Relaxed surfaces of Ta7WSi16 (F222)

Miller indices refer to the conventional cell with roughly a = 8.3 Å, b = 4.8 Å, c = 34.8 Å. A slab's termination, or an adsorbate's site, needn't be the most stable one. Unless it was free, the lattice is the bulk crystal's, which may come from another functional.

A (001) slab (16 Si, 7 Ta and 1 W atoms), relaxed in r2SCAN with the first 12 atoms held:
24
Lattice="4.747 0 0 -2.3735 4.1421 0 0 0 30.1592" pbc="T T F"
Ta 0 0 11.798
Si 2.317 1.414 11.796
Si 0.057 2.728 11.796
Si 1.202 0.781 13.97
Ta -1.187 2.071 13.997
Si 1.172 3.361 13.97
Ta 2.374 0 16.161
Si 0 1.28 16.161
Si 2.374 2.863 16.161
Ta 1.187 2.071 18.324
Si 3.545 0.781 18.352
Si -1.172 3.361 18.352
Si 1.214 0.636 7.336
Si 1.16 3.506 7.336
W -1.187 2.071 7.618
Ta 2.374 0 9.637
Si 0.086 1.422 9.583
Si 2.287 2.72 9.583
Ta 0 0 20.499
Si 2.443 1.421 20.546
Si -0.069 2.721 20.546
Ta 2.374 0 22.624
Si 0.053 1.359 22.797
Si 2.32 2.783 22.797

A (001) slab (16 Si, 7 Ta and 1 W atoms), relaxed in r2SCAN with the first 12 atoms held:
24
Lattice="4.747 0 0 -2.3735 4.1421 0 0 0 30.1492" pbc="T T F"
Ta 0 0 11.815
Si 2.374 1.28 11.815
Si 0 2.863 11.815
Si 1.172 0.781 14.006
Ta -1.187 2.071 13.978
Si 1.202 3.361 14.006
Ta 2.374 0 16.178
Si 0.057 1.414 16.179
Si 2.317 2.728 16.179
Ta 0 0 18.352
Si 2.328 1.427 18.363
Si 0.045 2.715 18.363
Si 0.102 1.384 7.324
Si 2.272 2.759 7.324
Ta 2.374 0 7.549
Si 3.586 0.792 9.596
Si -1.212 3.351 9.596
Ta 1.187 2.071 9.662
W -1.187 2.071 20.474
Si 1.178 0.768 20.551
Si 1.196 3.374 20.551
Ta 2.374 0 22.619
Si -0.1 1.417 22.766
Si 2.473 2.725 22.766

A (315) slab (80 Si, 35 Ta and 5 W atoms), relaxed in r2SCAN with the first 37 atoms held:
120
Lattice="8.2376 0 0 2.0205 18.415 0 0 0 25.063" pbc="T T F"
Ta 2.114 7.59 10.639
Si 7.622 7.599 10.576
Si 3.522 14.519 10.582
Si 3.535 0.667 10.73
Si 4.844 7.559 10.695
Si 0.724 0.63 10.839
Ta 6.248 0.647 10.784
Si 8.946 11.729 11.966
Si 4.847 4.776 12.146
Si 3.519 11.674 12.129
Ta 6.233 11.728 12.056
Si 7.65 4.744 12.24
W 2.129 4.76 12.193
Ta 8.284 16.208 12.329
Si 2.734 16.257 12.272
Si 5.597 16.211 12.405
Si 2.874 9.258 12.472
Si 5.488 9.258 12.472
Ta 8.3 9.26 12.473
Si 1.388 2.333 12.605
Ta 4.197 2.317 12.618
Si 7.005 2.322 12.637
Si 4.809 13.803 12.675
Si 3.518 6.826 12.834
Si 7.656 13.746 12.84
Ta 2.114 13.774 12.757
Ta 6.248 6.817 12.897
Si 8.978 6.785 12.953
Ta 4.165 18.289 13.042
Si 9.69 18.309 12.989
Si 6.879 18.272 13.097
Si 4.843 10.956 14.224
Ta 2.129 10.954 14.314
Si 0.743 4.003 14.404
Si 7.654 10.9 14.387
Si 3.547 3.971 14.498
W 6.264 3.987 14.451
Si 8.991 13.274 7.474
Si 3.552 13.211 7.633
Si 4.841 6.313 7.689
Ta 6.221 13.217 7.717
Si 7.712 6.167 7.798
Si 2.591 10.82 7.841
Si 5.622 17.731 7.832
Si 2.749 17.824 7.766
Si 5.581 10.718 7.872
Si 6.693 3.912 8.006
W 2.121 6.265 8.03
Ta 8.207 10.867 8.025
Si 4.768 15.36 8.018
Ta 8.303 17.768 7.966
Si 1.482 3.836 8.07
Si 7.692 15.278 8.072
Ta 4.101 3.919 8.2
Si 3.493 8.31 8.274
Si 8.9 8.32 8.283
Ta 2.097 15.337 8.301
Si 4.793 1.411 8.43
Si 7.616 1.408 8.408
Ta 6.251 8.303 8.46
Ta 2.138 1.393 8.623
Si 4.787 12.485 9.697
Ta 2.102 12.499 9.823
Si 0.695 5.524 9.936
Si 7.636 12.473 9.892
Si 3.532 5.518 10.045
W 6.235 5.525 10.022
Si 6.841 17.026 9.98
Si 1.337 10.022 10.136
Ta 4.119 10.004 10.14
Ta 4.155 16.976 10.053
Si 9.702 16.995 10.139
Si 6.975 10.053 10.209
Si 5.473 3.09 10.291
Ta 8.261 3.051 10.297
Si 2.883 3.102 10.392
Si 8.893 14.615 10.357
Ta 6.202 14.547 10.469
Ta 4.193 15.446 14.624
Si 6.884 15.46 14.561
Si 6.994 8.479 14.732
Si 9.762 15.413 14.715
Si 1.351 8.51 14.807
Ta 4.137 8.524 14.796
Si 2.906 1.535 14.866
Si 5.498 1.58 14.938
Ta 8.282 1.573 14.916
Si 7.656 6.039 15.049
Si 8.96 13.012 14.953
Ta 2.143 6.051 15.12
Ta 6.244 13.014 15.071
Si 4.848 6.028 15.207
Si 3.565 12.968 15.164
Si 5.61 17.525 15.194
Ta 8.305 17.516 15.25
Si 2.764 17.526 15.35
W 2.153 3.268 16.526
Ta 6.237 10.195 16.486
Si 3.494 10.138 16.732
Si 8.89 10.181 16.68
Si 4.789 3.228 16.788
Si 7.657 3.209 16.804
Ta 8.317 14.674 16.788
Ta 8.23 7.635 16.924
Si 2.717 14.714 16.959
Ta 4.145 0.711 17.052
Si 2.615 7.713 17.121
Si 5.599 7.77 17.072
Ta 2.113 12.222 17.142
Si 5.625 14.671 17.057
Si 1.523 0.926 17.206
Ta 6.283 5.287 17.219
Si 6.765 0.757 17.273
Si 3.588 5.344 17.296
Si 4.764 12.2 17.333
Ta 4.227 16.8 17.346
Si 0.768 5.191 17.392
Si 7.659 12.214 17.363
Si 9.757 16.851 17.438
Si 6.958 16.697 17.565

A (013) slab (80 Si, 35 Ta and 5 W atoms), relaxed in r2SCAN:
120
Lattice="8.2842 0 0 0 18.8204 0 0 0 24.8849" pbc="T T F"
Si 6.925 4.119 7.484
Si 1.499 3.977 7.566
Si 0.528 1.644 7.657
Si 3.523 1.596 7.723
Ta 4.201 4.091 7.691
Ta 6.16 1.657 7.798
Si 2.727 10.989 7.777
Si 7.019 17.933 7.826
Si 4.542 8.522 7.897
Si 5.608 10.811 7.892
Si 1.315 17.694 7.869
Si 7.74 8.456 8.027
Ta 0.024 10.916 7.998
Si 5.581 6.235 8.122
Ta 4.2 17.928 8.102
Si 2.682 6.116 8.213
Si 0.488 15.371 8.216
Si 3.519 15.419 8.191
W 2.03 8.599 8.288
Ta 0.032 6.041 8.416
Ta 6.157 15.502 8.389
Si 1.368 12.976 8.504
Si 6.81 12.968 8.478
Ta 4.14 12.952 8.684
Si 2.716 3.142 9.609
Ta 0.023 3.181 9.722
Ta 2.039 0.615 9.822
Si 5.599 3.14 9.771
Si 4.934 0.707 9.922
Si 7.509 0.665 9.851
Si 6.847 10.045 9.94
Ta 4.138 10.077 10.05
Si 1.44 10.071 10.143
Si 2.862 16.995 10.145
Si 3.392 7.614 10.228
Ta 0.026 17.038 10.211
Si 5.426 17.054 10.224
Si 0.748 7.638 10.299
W 6.183 7.592 10.263
Si 1.48 5.229 10.429
Si 7.496 14.551 10.428
Ta 4.173 5.165 10.454
Si 6.869 5.176 10.544
Ta 2.057 14.541 10.479
Si 4.926 14.564 10.534
Si 5.578 12.14 10.72
Ta 8.279 12.089 10.828
Si 2.739 12.081 10.875
Si 6.891 2.24 11.824
Si 1.431 2.197 11.878
Ta 4.156 2.233 11.88
Si 0.773 18.602 12.118
Si 3.352 18.582 12.14
Si 5.579 9.146 12.241
Ta 0.008 9.184 12.231
Si 2.73 9.174 12.173
Ta 6.226 18.584 12.151
W 2.08 6.716 12.442
Si 4.864 6.716 12.442
Si 7.531 6.716 12.442
Si 1.304 16.126 12.442
Ta 4.134 16.126 12.442
Si 7.03 16.126 12.442
Si 5.579 4.287 12.644
Ta 0.008 4.248 12.654
Si 2.73 4.258 12.712
Si 3.352 13.671 12.745
Ta 6.226 13.669 12.734
Si 0.773 13.65 12.767
Si 1.431 11.235 13.007
Ta 4.156 11.199 13.005
Si 6.891 11.192 13.061
Si 2.739 1.352 14.009
Ta 8.279 1.343 14.057
Si 5.578 1.293 14.165
Si 6.869 8.257 14.341
Ta 4.173 8.267 14.43
Ta 2.057 17.712 14.405
Si 4.926 17.689 14.351
Si 1.48 8.204 14.456
Si 7.496 17.702 14.457
Si 0.748 5.794 14.586
W 6.183 5.841 14.622
Si 1.44 3.362 14.742
Si 3.392 5.818 14.657
Ta 0.026 15.215 14.674
Si 5.426 15.199 14.661
Si 2.862 15.258 14.74
Ta 4.138 3.356 14.835
Si 6.847 3.387 14.944
Si 4.934 12.725 14.963
Si 7.509 12.768 15.034
Si 5.599 10.292 15.114
Ta 2.039 12.818 15.063
Ta 0.023 10.251 15.163
Si 2.716 10.29 15.276
Ta 4.14 0.481 16.201
Si 1.368 0.457 16.381
Si 6.81 0.464 16.407
Ta 0.032 7.392 16.469
Ta 6.157 16.751 16.496
W 2.03 4.834 16.597
Si 2.682 7.316 16.672
Si 3.519 16.834 16.694
Si 0.488 16.882 16.669
Si 5.581 7.197 16.763
Ta 4.2 14.325 16.783
Ta 0.024 2.517 16.887
Si 7.74 4.977 16.858
Si 5.608 2.621 16.993
Si 4.542 4.91 16.988
Si 1.315 14.559 17.016
Si 2.727 2.443 17.108
Ta 6.16 11.776 17.086
Si 7.019 14.319 17.059
Ta 4.201 9.341 17.194
Si 0.528 11.788 17.228
Si 3.523 11.836 17.162
Si 1.499 9.456 17.319
Si 6.925 9.314 17.401

A (103) slab (64 Si, 28 Ta and 4 W atoms), relaxed in r2SCAN:
96
Lattice="4.747 0 0 0 21.399 0 0 0 28.9938" pbc="T T F"
Si 0.075 17.791 7.555
Si 1.171 20.038 7.904
Si 2.468 10.156 8.016
Si 0.019 1.586 8.372
Si 3.57 12.476 8.478
Ta 2.46 17.756 8.637
Si 1.202 4.674 8.846
Si 2.304 15.209 8.803
Ta 3.559 20.725 8.985
Ta 0.087 10.185 9.103
Si 4.632 7.612 9.209
Ta 2.367 2.363 9.415
W 1.186 13.112 9.622
Si 0.105 18.663 9.791
Si 1.203 0.132 9.93
Ta 3.553 5.404 9.897
Ta 4.738 16.067 9.883
Si 4.746 3.134 10.281
Ta 2.329 8.419 10.323
Si 2.451 11.035 10.275
Si 3.561 13.891 10.545
Si 1.165 6.178 10.81
Si 2.312 19.395 10.774
Si 2.329 16.856 11.044
Si 3.562 1.047 11.239
Si 4.672 11.715 11.288
Si 4.672 9.181 11.468
Si 2.34 4.053 11.682
Si 1.17 14.726 11.757
Ta 0.004 20.248 11.92
Si 0.049 17.614 12.085
Si 3.549 7.062 12.166
Ta 1.183 1.846 12.306
Ta 2.382 12.554 12.463
Si 2.418 9.943 12.558
Ta 4.731 4.841 12.765
W 3.56 15.5 12.841
Si 2.434 21.082 13.048
Ta 2.382 18.477 13.208
Ta 1.168 7.787 13.277
Si 3.57 2.589 13.368
Si 0.056 13.376 13.6
Ta 4.746 10.768 13.715
Si 2.356 5.558 13.829
Si 1.19 16.276 13.904
Si 4.692 0.45 14.122
Si 3.525 8.546 14.338
Si 4.704 19.3 14.351
Si 2.331 14.125 14.643
Si 1.152 3.48 14.656
Si 2.319 11.577 14.871
Si 3.564 17.15 15.089
Si 4.729 6.468 15.165
Ta 2.373 1.259 15.279
Si 2.429 20.049 15.394
Si 1.197 9.438 15.626
Ta 3.541 4.239 15.717
Ta 0.009 14.948 15.786
Si 0.061 12.343 15.946
Ta 2.358 7.185 16.229
W 1.187 17.925 16.153
Si 0.044 2.084 16.436
Ta 0.008 20.871 16.531
Ta 3.556 10.181 16.688
Si 1.176 4.964 16.828
Si 2.423 15.811 16.909
Ta 2.377 13.178 17.074
Si 3.544 18.7 17.237
Si 4.714 7.974 17.312
Si 2.298 2.845 17.526
Si 2.298 0.311 17.706
Si 1.188 10.979 17.755
Si 4.703 16.57 17.95
Si 3.538 5.848 18.184
Si 4.685 14.031 18.22
Si 1.188 19.535 18.449
Si 0.077 0.992 18.719
Ta 4.702 3.608 18.671
Si 2.372 8.893 18.713
Ta 1.179 6.623 19.097
Si 3.577 11.895 19.064
Ta 2.364 17.359 19.111
Si 2.479 14.763 19.203
W 3.56 20.313 19.372
Ta 4.74 9.664 19.579
Si 2.258 4.414 19.785
Ta 2.461 1.841 19.891
Ta 1.186 12.701 20.009
Si 3.576 7.353 20.147
Si 4.678 18.216 20.191
Ta 0.086 15.669 20.357
Si 1.196 20.95 20.516
Si 2.392 10.441 20.622
Si 0.094 1.871 20.978
Si 3.544 13.388 21.089
Si 2.448 15.635 21.439

A (311) slab (80 Si, 35 Ta and 5 W atoms), relaxed in r2SCAN with the first 42 atoms held:
120
Lattice="8.2376 0 0 2.0516 17.4622 0 0 0 26.4633" pbc="T T F"
Si 8.888 8.775 11.138
Si 3.453 8.769 11.236
W 6.17 8.772 11.187
Ta 2.052 10.941 11.335
Si 7.559 10.933 11.272
Si 4.781 10.925 11.397
Si 8.884 15.282 11.547
Ta 6.17 15.304 11.634
Si 2.695 0.006 11.695
Si 3.457 15.27 11.718
Ta 0 0 11.782
Si 7.594 17.456 11.869
Si 2.808 6.532 12.247
Si 5.429 6.534 12.213
Ta 8.238 6.522 12.229
Si 2.812 13.026 12.675
Si 5.426 13.026 12.674
Ta 8.238 13.028 12.675
Ta 2.067 2.077 13.121
Si 4.754 2.109 13.052
Si 7.618 2.099 13.193
Si 3.473 4.277 13.214
Si 0.662 4.269 13.328
Ta 6.186 4.271 13.271
Si 4.784 8.612 13.519
W 2.067 8.609 13.568
Si 7.588 8.605 13.617
Si 3.456 10.77 13.653
Ta 6.186 10.778 13.717
Si 8.916 10.762 13.778
Si 4.781 15.119 13.928
Ta 2.067 15.141 14.016
Si 7.591 15.107 14.099
Si 8.881 17.305 14.076
Ta 6.186 17.299 14.163
Si 3.491 17.293 14.251
Si 1.326 6.371 14.594
Ta 4.134 6.358 14.61
Si 6.943 6.369 14.628
Ta 4.134 12.865 15.056
Si 6.946 12.863 15.056
Si 9.56 12.863 15.056
Si 5.368 6.925 7.403
Si 2.734 7.097 7.436
Ta 8.264 6.894 7.591
Si 2.831 13.249 7.827
Si 5.394 13.414 7.823
Ta 8.241 13.361 8.027
Si 4.771 2.499 8.299
Si 7.646 2.415 8.369
Si 3.435 4.59 8.447
Ta 2.101 2.458 8.503
Si 0.636 4.596 8.458
Ta 6.181 4.639 8.608
Si 4.737 8.949 8.698
Si 7.627 8.977 8.824
Si 3.4 11.077 8.829
Si 8.871 11.066 8.91
W 2.049 8.926 9.03
Ta 6.168 11.143 9.039
Si 4.864 15.432 9.104
Si 6.823 0.153 9.188
Si 7.611 15.504 9.225
Si 1.497 0.057 9.263
Ta 2.051 15.377 9.325
Ta 4.12 0.217 9.466
Si 1.301 6.65 9.817
Ta 4.133 6.659 9.837
Si 6.948 6.757 9.828
Ta 4.102 13.195 10.28
Si 6.933 13.235 10.26
Si 9.524 13.153 10.27
Si 0.632 2.252 10.64
Ta 6.19 2.215 10.713
Si 3.493 2.259 10.806
Si 7.597 4.436 10.79
Ta 2.065 4.412 10.908
Si 4.792 4.413 10.936
Si 0.673 1.94 15.467
Ta 6.219 1.933 15.527
Si 3.547 1.918 15.631
Ta 2.099 4.098 15.625
Si 7.635 4.096 15.571
Si 4.794 4.113 15.723
W 6.193 8.461 15.881
Si 8.9 8.452 15.862
Si 3.493 8.44 15.962
Si 7.569 10.598 16.027
Ta 2.068 10.607 16.092
Si 4.785 10.6 16.153
Si 8.905 14.986 16.328
Ta 6.191 14.976 16.401
Si 3.46 14.946 16.479
Si 4.777 17.123 16.479
Ta 2.072 17.165 16.597
Si 7.62 17.147 16.68
Ta 8.269 6.174 16.971
Si 5.548 6.272 17.129
Si 2.758 6.13 17.168
Ta 8.243 12.695 17.421
Si 2.731 12.651 17.549
Si 5.502 12.748 17.567
Ta 2.11 1.744 17.811
Ta 6.273 3.903 17.836
Si 4.748 1.814 17.988
Si 0.748 3.903 18.032
Si 3.564 3.964 17.975
W 2.053 8.386 17.996
Si 7.664 1.801 18.07
Si 4.701 8.24 18.238
Si 7.6 8.287 18.278
Ta 6.18 10.384 18.31
Si 3.541 10.406 18.395
Si 8.887 10.392 18.451
Ta 2.033 14.872 18.623
Si 4.681 14.842 18.74
Si 7.569 14.79 18.801
Ta 6.158 16.916 18.797
Si 8.798 16.937 18.977
Si 3.477 16.974 19.011

A (102) slab (48 Si, 21 Ta and 3 W atoms), relaxed in r2SCAN with the first 27 atoms held:
72
Lattice="4.747 0 0 -2.3735 19.2907 0 0 0 26.8422" pbc="T T F"
Si 1.202 7.65 11.315
Ta 2.374 5.336 11.551
Si 1.202 3.022 11.786
Si -0.045 17.547 11.911
Si 2.317 0.787 12.148
Si 0.057 10.45 12.14
Si -1.187 15.303 12.226
Ta 3.56 8.179 12.492
Ta 0 13.018 12.484
Si 0 5.886 12.706
Si 2.419 18.1 13.074
Si 3.545 3.693 13.197
Ta 0 1.396 13.424
Ta 2.374 11.055 13.418
W 1.187 15.871 13.421
Si 1.172 8.758 13.645
Si 2.419 13.642 13.768
Si 2.374 6.566 14.136
Ta 1.187 4.272 14.35
Ta 0 18.724 14.358
Si -1.187 16.439 14.616
Si 2.43 2.002 14.702
Si -0.057 11.664 14.694
Si -0.045 14.195 14.931
Si 3.575 9.429 15.056
Ta 0 7.115 15.291
Si 3.575 4.801 15.527
Si 0.095 11.391 7.713
Si 2.314 8.679 8.382
Si 1.199 13.626 8.588
Si -2.341 19.149 8.657
Ta 2.457 11.251 8.797
Ta 1.258 6.473 8.908
Si 2.395 4.243 8.968
Si 1.18 1.96 9.42
Si -0.064 16.324 9.428
Ta 0 9.294 9.701
Ta 0.053 18.888 9.733
Si 3.592 6.949 9.804
W -1.164 14.089 9.831
Si 0.073 11.892 10.077
Si 0.01 4.731 10.292
Ta 3.521 2.463 10.573
Ta 2.367 16.96 10.623
Si 2.321 9.857 10.938
Si 1.206 14.694 10.863
Si 0.083 0.238 11.032
Si 2.304 12.403 11.185
Si 4.673 0.055 15.649
Si -0.069 2.587 15.889
Si 2.467 12.193 15.86
Si 1.208 17.068 15.969
Ta 1.182 9.962 16.224
Ta 2.369 14.784 16.229
Si 2.349 7.68 16.489
Si 2.448 0.554 16.765
Si 1.159 5.446 17.001
W -1.178 17.664 17.014
Ta 2.333 3.155 17.13
Ta 0.087 12.842 17.158
Si -0.046 15.466 17.373
Si -1.213 10.557 17.471
Ta 3.545 6.043 18.035
Ta 0.081 1.19 18.05
Si -0.025 8.407 18.055
Si 2.539 13.019 18.244
Si 1.198 18.099 18.261
Si -0.119 3.757 18.36
Si 1.126 11.07 18.802
Ta 2.31 8.881 18.928
Si 2.466 1.046 19.129
Si 1.173 6.6 19.172

A (115) slab (48 Si, 21 Ta and 3 W atoms), relaxed in r2SCAN with the first 28 atoms held:
72
Lattice="4.7739 0 0 1.1264 20.2368 0 0 0 25.7685" pbc="T T F"
Si 2.494 2.153 11.039
Si 2.472 4.69 10.996
Si 1.11 14.674 11.223
Si 1.275 17.217 11.227
Si 3.629 6.883 11.534
Si 2.379 19.42 11.771
Si 2.334 11.744 11.875
Ta 2.414 9.146 12.001
Si 4.769 4.02 12.129
Ta 4.828 1.436 12.229
Ta 3.594 13.95 12.449
Si 3.499 16.551 12.354
Ta 1.234 6.227 12.668
Ta 4.774 18.754 12.896
Ta 4.801 11.04 13.121
Si 4.753 8.429 13.211
W 2.441 3.307 13.335
Si 2.387 0.739 13.431
Ta 1.207 15.812 13.549
Si 1.304 13.226 13.674
Si 3.612 5.55 13.791
Si 2.395 18.09 14.022
Si 2.489 7.764 14.336
Si 2.494 10.288 14.339
Si 4.886 2.594 14.541
Si 0.134 0.057 14.585
Si 3.524 12.578 14.769
Si 3.689 15.121 14.773
Si 4.834 6.543 7.549
Si 4.754 4.154 7.571
Si 1.168 8.971 7.989
Si 3.692 1.329 8.283
Si 4.886 13.822 8.27
Si 2.426 6.06 8.492
Ta 4.755 11.281 8.573
Ta 2.394 3.555 8.711
Si 1.261 18.599 8.861
Ta 1.193 16.037 9.017
Ta 3.597 8.295 9.118
Ta 1.254 0.625 9.414
Si 2.342 10.552 9.536
Ta 2.408 13.113 9.597
Si 4.785 2.855 9.825
W 4.812 5.398 9.93
Si 3.649 15.344 9.918
Ta 3.614 17.921 10.024
Si 1.238 7.638 10.157
Si 4.766 20.187 10.374
Si 4.87 9.865 10.778
Si 4.862 12.41 10.808
Si 1.302 4.771 15.151
Si 4.782 17.338 15.399
Ta 4.816 7.025 15.49
Si 4.761 9.612 15.482
Si 2.431 1.903 15.835
Ta 3.585 19.588 15.766
Ta 1.203 11.841 15.926
Si 1.154 14.412 15.992
Ta 3.677 4.16 16.22
Ta 2.381 16.651 16.381
W 0.075 1.226 16.689
Ta 2.422 8.951 16.688
Si 2.401 6.357 16.84
Si 1.253 18.952 16.972
Ta 3.545 13.639 17.117
Si 3.816 11.088 17.204
Si 1.199 3.405 17.338
Si 4.766 15.968 17.46
Si 4.775 8.236 17.849
Si 5.003 5.866 17.896
Si 1.172 13.287 18.303
Si 1.827 11 18.428

A (011) slab (80 Si, 35 Ta and 5 W atoms), relaxed in r2SCAN:
120
Lattice="8.2842 0 0 0 17.5823 0 0 0 26.1652" pbc="T T F"
Si 4.878 1.406 7.423
Si 7.389 1.697 7.405
Si 2.662 10.418 7.479
Ta 2.091 1.633 7.624
Si 5.58 10.275 7.609
Ta 8.268 10.443 7.708
Si 1.381 12.55 7.751
Si 6.779 12.56 7.857
Ta 4.1 12.451 7.962
Si 5.759 16.887 8.25
Si 4.533 8.048 8.264
Si 7.69 8.083 8.405
Si 2.806 16.94 8.379
Ta 0.126 17.026 8.424
W 1.992 8.239 8.602
Si 6.915 3.682 8.809
Si 1.465 3.709 8.912
Ta 4.144 3.602 9.013
Si 5.565 5.878 8.997
Si 7.697 14.58 8.978
Si 4.848 14.663 9.08
Si 2.691 5.836 9.171
Ta 2.123 14.568 9.222
Ta 0.012 5.834 9.353
Si 0.787 1.42 9.829
Si 6.814 10.088 9.82
Si 3.379 1.321 9.856
Ta 6.201 1.365 9.862
Ta 4.113 10.139 9.884
Si 1.4 10.142 10.007
Si 5.559 12.3 10.096
Si 2.709 12.263 10.232
Ta 8.258 12.278 10.152
Si 7.073 16.616 10.647
Si 3.356 7.807 10.721
W 6.136 7.796 10.745
Si 1.334 16.637 10.694
Ta 4.219 16.618 10.704
Si 0.707 7.839 10.786
Si 2.723 3.351 11.207
Si 5.545 3.368 11.344
Ta 8.271 3.367 11.307
Si 1.446 5.546 11.526
Si 3.403 14.296 11.548
Ta 4.148 5.515 11.575
Si 6.833 5.52 11.613
Si 0.807 14.309 11.57
Ta 6.246 14.337 11.554
Ta 2.081 1.014 12.227
Si 4.943 1.037 12.208
Si 7.519 1.033 12.225
Si 2.712 9.811 12.199
Si 5.559 9.795 12.279
Ta 8.269 9.838 12.261
Si 1.406 11.991 12.469
Ta 4.131 11.975 12.518
Si 6.851 11.987 12.564
W 2.055 7.51 13.083
Si 4.833 7.51 13.083
Si 7.48 7.51 13.083
Ta 0.05 16.301 13.083
Si 2.915 16.301 13.083
Si 5.48 16.301 13.083
Ta 4.131 3.044 13.647
Si 6.851 3.032 13.601
Si 1.406 3.029 13.696
Si 5.559 5.224 13.886
Ta 8.269 5.181 13.904
Ta 2.081 14.005 13.938
Si 7.519 13.986 13.94
Si 2.712 5.208 13.966
Si 4.943 13.982 13.958
Si 0.807 0.71 14.595
Si 3.403 0.723 14.617
Ta 6.246 0.682 14.611
Si 1.446 9.473 14.639
Ta 4.148 9.505 14.591
Si 6.833 9.499 14.552
Si 5.545 11.651 14.822
Ta 8.271 11.652 14.858
Si 2.723 11.668 14.958
Si 0.707 7.18 15.379
Si 3.356 7.212 15.444
W 6.136 7.224 15.42
Si 1.334 15.965 15.471
Ta 4.219 15.983 15.461
Si 7.073 15.985 15.518
Si 2.709 2.756 15.934
Ta 8.258 2.741 16.013
Si 5.559 2.719 16.07
Si 1.4 4.877 16.158
Ta 4.113 4.88 16.281
Si 6.814 4.931 16.346
Si 0.787 13.599 16.336
Si 3.379 13.698 16.309
Ta 6.201 13.654 16.303
Ta 0.012 9.185 16.812
Ta 2.123 0.451 16.943
Si 2.691 9.183 16.994
Si 4.848 0.356 17.085
Si 7.697 0.439 17.187
Si 5.565 9.142 17.168
Ta 4.144 11.417 17.152
Si 1.465 11.31 17.253
Si 6.915 11.337 17.356
W 1.992 6.78 17.563
Ta 0.126 15.575 17.741
Si 7.69 6.936 17.76
Si 2.806 15.661 17.786
Si 4.533 6.971 17.902
Si 5.759 15.714 17.916
Ta 4.1 2.568 18.203
Si 6.779 2.459 18.308
Si 1.381 2.469 18.414
Ta 8.268 4.576 18.457
Ta 2.091 13.386 18.542
Si 5.58 4.744 18.556
Si 2.662 4.601 18.686
Si 4.878 13.613 18.742
Si 7.389 13.322 18.76

A (117) slab (64 Si, 28 Ta and 4 W atoms), relaxed in r2SCAN with the first 48 atoms held:
96
Lattice="4.7739 0 0 -1.2874 22.6122 0 0 0 29.1776" pbc="T T F"
Ta -1.18 22.17 11.707
Si 3.578 5.139 11.806
Si 3.567 13.643 11.801
Si 2.449 10.7 11.932
Ta 2.414 19.182 11.908
Si 0.027 2.143 11.989
W 3.621 16.195 12.109
Si 3.743 7.65 12.208
Si 1.314 12.789 12.833
Si 1.159 21.273 12.789
Ta 1.287 4.232 12.902
Si 0.018 18.338 12.91
Ta 2.494 1.252 13.11
Si 0.072 9.741 13.091
Si 1.192 6.816 13.217
Si 1.292 15.301 13.188
Si -1.105 20.439 13.796
Ta 3.648 11.894 13.896
Si 3.771 3.325 13.999
Ta 2.467 8.906 14.097
Si 2.449 17.383 14.064
Si 0.187 0.319 14.195
Si 3.589 14.462 14.202
Ta 3.674 5.899 14.281
Ta 1.234 19.544 14.88
Si 1.218 2.514 14.979
Si 1.207 11.017 14.974
Si 0.089 8.074 15.105
Ta 0.054 16.557 15.081
Si 1.154 22.13 15.163
W 1.261 13.569 15.282
Si 1.382 5.025 15.381
Si 3.728 10.163 16.006
Si 3.573 18.647 15.962
Ta 3.701 1.606 16.075
Si 2.432 15.712 16.084
Si 2.486 7.115 16.264
Ta -1.153 21.239 16.283
Si 3.606 4.19 16.39
Si 3.706 12.676 16.362
Si 1.309 17.813 16.97
Ta 1.287 9.268 17.069
Si 1.411 0.699 17.172
Si 0.089 14.757 17.237
Ta 0.107 6.281 17.27
Si 1.229 11.836 17.376
Si 1.314 20.305 17.368
Ta 1.314 3.273 17.455
Si 0.071 2.172 7.479
Si 2.427 22.536 7.701
Si 3.617 19.496 8.128
Ta 2.431 2.2 8.574
Si 1.187 6.881 8.702
Si 2.517 4.715 8.773
Ta 0.019 21.812 8.756
W 1.232 18.917 9.105
Si 0.012 1.254 9.675
Si 3.556 15.281 9.68
Si 2.403 20.997 9.659
Ta 3.623 6.852 9.794
Ta 0.075 3.871 9.893
Si 3.6 17.77 9.856
Si 2.505 12.38 10.008
Si 3.716 9.433 10.128
Si 2.555 0.457 10.607
Ta 1.2 14.514 10.779
Si 1.342 5.911 10.884
Si 1.18 17.059 10.88
Si -0.001 19.979 10.929
Si 2.548 2.962 11.018
Ta 0.068 11.525 11.006
Ta 1.31 8.508 11.079
Ta 3.669 16.937 18.058
Ta 2.472 13.944 18.198
Si 2.34 22.479 18.159
Si 2.472 5.465 18.275
W 3.65 10.965 18.312
Si 3.559 19.534 18.305
Si 3.623 8.45 18.385
Si 3.806 2.369 18.573
Si 1.328 16.029 19.054
Si 0.078 13.092 19.152
Si 1.296 7.693 19.338
Ta 0.042 21.57 19.295
Ta 1.182 18.595 19.401
Si 1.221 1.562 19.474
Si 0.121 4.442 19.492
Si 1.223 10.25 19.491
Ta 3.71 6.541 20.181
Ta 2.525 3.588 20.414
Si 2.398 20.706 20.397
Si 3.604 18.491 20.482
Ta 3.752 0.623 20.584
Si 1.316 5.912 21.086
Si 0.172 2.939 21.477
Si 1.425 0.794 21.703
